Relaxed point defects in Ni3Ge4 (C2/m)

Each is one defect in a periodic cell, named by the atoms that it adds and removes. Nearby atoms may have rearranged, and its site needn't be the most stable one. Unless it was free, the lattice is the bulk crystal's, which may come from another functional.

One Ni vacancy (Ge36Ni26), relaxed in r2SCAN:
62
Lattice="-6.7027 -5.6012 4.6662 13.4054 0 -9.3324 10.1059 0 4.7429" pbc="T T T"
Ni 13.401 0 -9.289
Ge 11.893 -1.878 -6.155
Ni 10.304 0 -6.216
Ge 17.564 0 -6.099
Ge 8.896 -1.87 -5.493
Ge 14.481 0 -5.497
Ni 6.708 -1.858 -4.651
Ni 12.299 0 -4.643
Ge 10.133 -3.777 -3.806
Ge 15.715 -1.859 -3.808
Ge 10.115 0 -3.81
Ge 21.31 0 -3.764
Ge 7.123 -3.786 -3.136
Ni 14.305 -3.721 -3.082
Ni 8.715 -1.898 -3.088
Ge 12.688 -1.866 -3.147
Ge 7.113 0 -3.14
Ni 14.3 0 -3.073
Ge 18.282 0 -3.13
Ni 19.9 -1.872 -3.036
Ni 9.184 -3.84 -1.6
Ge 5.19 -3.724 -1.489
Ge 10.801 -1.867 -1.475
Ni 14.82 -1.866 -1.489
Ni 3.59 -1.844 -1.53
Ge 5.219 0 -1.488
Ni 9.2 0 -1.533
Ge 16.417 -3.742 -1.411
Ge 16.416 0 -1.435
Ge 2.193 -3.731 -0.827
Ge 13.392 -3.732 -0.785
Ge 7.804 -1.886 -0.818
Ge 13.39 0 -0.778
Ge 2.197 0 -0.677
Ni 0.005 -3.743 0.016
Ni 11.194 -3.704 0.035
Ni 5.615 -1.874 0.014
Ni 11.202 0 0.048
Ge 9.012 -3.743 0.858
Ge 14.626 -1.869 0.923
Ge 3.43 -1.824 0.86
Ge 9.024 0 0.889
Ge 5.985 -3.735 1.519
Ge 0.421 -1.815 1.53
Ge 6.01 0 1.526
Ni 2.012 -3.703 1.579
Ni 13.198 -3.729 1.63
Ni 7.602 -1.88 1.585
Ge 11.595 -1.856 1.586
Ni 13.19 0 1.639
Ni -3.112 -3.757 3.136
Ni 2.481 -1.761 3.066
Ge 4.098 -3.735 3.191
Ni 8.117 -3.735 3.177
Ni 8.109 0 3.159
Ge 9.715 -1.859 3.255
Ge 1.101 -3.715 3.848
Ge 6.689 -1.869 3.881
Ni -1.088 -3.727 4.68
Ni 4.491 -1.898 4.701
Ge 7.923 -3.732 5.589
Ge 4.892 -3.746 6.252

One Ge vacancy (Ge35Ni27), relaxed in r2SCAN:
62
Lattice="-6.7027 -5.6012 4.6662 13.4054 0 -9.3324 10.1059 0 4.7429" pbc="T T T"
Ni 15.483 0 -7.816
Ni 10.361 0 -6.199
Ge 17.351 0 -6.163
Ge 11.946 -1.859 -6.103
Ge 8.882 -1.88 -5.516
Ni 6.704 -1.936 -4.641
Ni 17.866 -1.831 -4.63
Ni 12.283 0 -4.573
Ge 15.59 -1.739 -3.89
Ge 10.134 -3.707 -3.838
Ge 10.089 0 -3.821
Ge 21.332 0 -3.752
Ge 12.735 -1.868 -3.16
Ge 7.044 0 -3.21
Ge 7.162 -3.809 -3.058
Ni 14.299 -3.734 -3.063
Ni 8.668 -1.82 -3.113
Ge 18.241 0 -3.102
Ni 19.853 -1.837 -3.047
Ni 14.265 0 -3.008
Ni 9.249 -3.648 -1.587
Ni 3.643 -1.901 -1.564
Ge 16.414 -3.727 -1.464
Ni 14.831 -1.878 -1.484
Ge 5.211 0 -1.5
Ni 9.288 0 -1.518
Ge 5.243 -3.742 -1.437
Ge 10.882 -1.865 -1.446
Ge 16.41 0 -1.385
Ge 2.201 0 -0.857
Ge 2.179 -3.721 -0.85
Ge 13.381 -3.747 -0.78
Ge 7.817 -1.838 -0.811
Ge 13.423 0 -0.75
Ni 11.163 -3.77 0.036
Ni 0.002 -3.665 0.026
Ni 5.627 -1.835 0.023
Ni 0.013 0 -0.009
Ni 11.235 0 0.065
Ge 8.887 -3.862 0.776
Ge 3.431 -1.895 0.829
Ge 14.626 -1.909 0.923
Ge 9.032 0 0.887
Ge 6.032 -3.733 1.506
Ge 11.595 -1.873 1.538
Ni 1.965 -3.781 1.553
Ni 13.15 -3.764 1.619
Ni 7.596 -1.867 1.603
Ge 0.46 -1.792 1.608
Ge 5.958 0 1.598
Ni 13.218 0 1.65
Ni -3.059 -3.7 3.102
Ni 2.547 -1.954 3.079
Ge 4.179 -3.736 3.22
Ni 8.129 -3.723 3.182
Ge 9.712 -1.874 3.202
Ni 8.125 0 3.168
Ge 1.114 -3.763 3.855
Ge 6.678 -1.854 3.886
Ni -1.076 -3.766 4.689
Ge 7.923 -3.693 5.589
Ge 4.892 -3.728 6.205
